Relaxed surfaces of Li2AgBi (Pnma)

Miller indices refer to the conventional cell with roughly a = 10.3 Å, b = 4.9 Å, c = 6.1 Å. A slab's termination, or an adsorbate's site, needn't be the most stable one. Unless it was free, the lattice is the bulk crystal's, which may come from another functional.

A (100) slab (4 Ag, 4 Bi and 8 Li atoms), relaxed in r2SCAN+D4:
16
Lattice="4.8839 0 0 0 6.111 0 0 0 23.2485" pbc="T T F"
Bi 3.663 1.604 7.325
Li 3.663 4.773 7.517
Li 1.221 2.971 8.209
Ag 1.221 0.334 8.333
Ag 3.663 3.089 9.804
Li 3.663 0.171 9.975
Bi 1.221 4.64 10.557
Li 1.221 1.686 10.906
Li 3.663 4.425 12.342
Bi 3.663 1.471 12.691
Li 1.221 5.94 13.274
Ag 1.221 3.022 13.444
Ag 3.663 5.777 14.916
Li 3.663 3.14 15.04
Li 1.221 1.338 15.732
Bi 1.221 4.507 15.924

A (201) slab (12 Ag, 12 Bi and 24 Li atoms), relaxed in r2SCAN+D4:
48
Lattice="4.8839 0 0 0 16.0062 0 0 0 25.7145" pbc="T T F"
Li 1.221 3.215 7.576
Li 1.221 10.91 7.554
Li 3.663 12.721 7.853
Ag 3.663 4.724 8.033
Li 1.221 0.124 8.241
Bi 3.663 1.755 8.474
Bi 3.663 9.897 8.598
Ag 1.221 8.345 8.706
Bi 1.221 13.393 9.111
Bi 1.221 5.533 9.218
Ag 3.663 15.036 9.408
Li 3.663 7.14 9.513
Ag 1.221 2.337 10.175
Li 1.221 10.672 10.323
Li 3.663 4.115 10.597
Li 3.663 12.428 10.662
Li 1.221 15.533 11.2
Li 3.663 1.326 11.466
Li 1.221 7.769 11.455
Ag 3.663 9.654 11.509
Li 1.221 4.848 12.145
Ag 1.221 12.949 12.255
Bi 3.663 6.482 12.585
Bi 3.663 14.588 12.698
Bi 1.221 2.069 13.016
Bi 1.221 10.175 13.129
Ag 3.663 3.709 13.46
Li 3.663 11.81 13.569
Ag 1.221 7.003 14.205
Li 1.221 15.332 14.249
Li 3.663 8.888 14.26
Li 3.663 1.125 14.514
Li 1.221 4.229 15.053
Li 1.221 12.542 15.118
Li 3.663 5.985 15.391
Ag 3.663 14.32 15.54
Li 1.221 9.517 16.202
Ag 1.221 1.621 16.306
Bi 3.663 11.124 16.496
Bi 3.663 3.265 16.603
Ag 3.663 8.312 17.009
Bi 1.221 6.76 17.116
Bi 1.221 14.902 17.241
Li 3.663 0.527 17.473
Ag 1.221 11.934 17.682
Li 1.221 3.936 17.862
Li 3.663 13.442 18.138
Li 3.663 5.747 18.161

A (010) slab (12 Ag, 12 Bi and 24 Li atoms), relaxed in r2SCAN+D4:
48
Lattice="6.111 0 0 0 10.3355 0 0 0 26.6698" pbc="T T F"
Bi 1.476 0.995 7.076
Bi 1.579 6.163 7.076
Li 0.186 3.558 7.246
Li 2.87 8.725 7.246
Li 4.649 0.945 7.338
Li 4.517 6.113 7.338
Ag 2.958 3.395 7.524
Ag 0.098 8.563 7.524
Ag 0.286 1.872 9.647
Bi 4.68 4.213 9.646
Ag 2.77 7.04 9.647
Bi 4.487 9.381 9.646
Li 3.079 1.683 9.694
Li 1.66 4.5 9.704
Li 6.087 6.85 9.694
Li 1.396 9.667 9.704
Li 4.749 0.803 12.091
Ag 3.236 3.352 12.072
Li 0.097 3.47 12.117
Li 4.417 5.97 12.091
Ag 5.93 8.52 12.072
Li 2.959 8.638 12.117
Bi 1.593 0.969 12.156
Bi 1.463 6.137 12.156
Bi 4.648 4.199 14.514
Bi 4.518 9.367 14.514
Li 3.152 1.698 14.552
Ag 0.181 1.816 14.598
Li 1.694 4.365 14.579
Li 6.014 6.865 14.552
Ag 2.875 6.983 14.598
Li 1.362 9.533 14.579
Li 4.715 0.668 16.966
Bi 1.624 0.955 17.023
Ag 3.341 3.295 17.023
Li 0.024 3.485 16.976
Li 4.451 5.836 16.966
Bi 1.431 6.122 17.023
Ag 5.825 8.463 17.023
Li 3.032 8.653 16.976
Ag 6.013 1.773 19.146
Ag 3.153 6.94 19.146
Li 1.594 4.223 19.332
Li 1.462 9.39 19.332
Li 3.241 1.61 19.423
Li 5.925 6.778 19.423
Bi 4.532 4.172 19.594
Bi 4.635 9.34 19.594

A (301) slab (16 Ag, 16 Bi and 32 Li atoms), relaxed in r2SCAN+D4:
64
Lattice="4.8839 0 0 0 21.0456 0 0 0 26.4757" pbc="T T F"
Bi 3.663 6.388 7.332
Li 1.221 20.558 7.55
Ag 3.663 1.109 7.699
Ag 1.221 4.831 7.666
Li 3.663 3.811 8.644
Bi 1.221 2.103 8.717
Li 1.221 17.609 8.736
Bi 3.663 19.266 8.71
Li 1.221 7.153 8.809
Li 3.663 8.922 8.754
Li 1.221 12.313 8.906
Li 3.663 14.19 8.91
Bi 3.663 11.486 10.127
Bi 1.221 15.02 10.054
Ag 3.663 16.731 10.067
Ag 3.663 6.474 10.193
Ag 1.221 20.18 10.248
Li 3.663 0.938 10.326
Li 1.221 4.698 10.419
Ag 1.221 9.918 10.458
Li 1.221 1.933 11.725
Bi 1.221 7.341 11.714
Li 1.221 12.557 11.722
Li 1.221 17.546 11.739
Li 3.663 19.381 11.701
Li 3.663 8.985 11.781
Li 3.663 14.413 11.794
Bi 3.663 3.635 11.917
Li 3.663 6.339 13.039
Ag 3.663 11.727 13.108
Bi 1.221 20.387 13.099
Ag 3.663 1.048 13.235
Ag 1.221 15.169 13.241
Ag 1.221 4.491 13.368
Li 1.221 9.878 13.437
Bi 3.663 16.876 13.377
Bi 1.221 12.582 14.559
Li 1.221 1.804 14.682
Li 1.221 7.233 14.694
Li 3.663 19.718 14.737
Li 3.663 3.66 14.754
Bi 3.663 8.876 14.762
Li 3.663 14.285 14.751
Li 1.221 17.882 14.774
Ag 3.663 6.3 16.018
Li 3.663 11.519 16.057
Li 1.221 15.279 16.15
Ag 3.663 17.083 16.227
Bi 1.221 4.731 16.348
Ag 1.221 9.743 16.283
Bi 3.663 1.197 16.422
Ag 1.221 20.532 16.409
Li 1.221 2.028 17.566
Li 3.663 3.905 17.569
Li 1.221 7.296 17.722
Li 3.663 9.065 17.666
Li 3.663 19.654 17.739
Li 1.221 12.406 17.832
Bi 3.663 14.115 17.759
Bi 1.221 17.997 17.766
Ag 3.663 11.387 18.809
Ag 1.221 15.109 18.777
Li 3.663 16.705 18.926
Bi 1.221 9.83 19.144
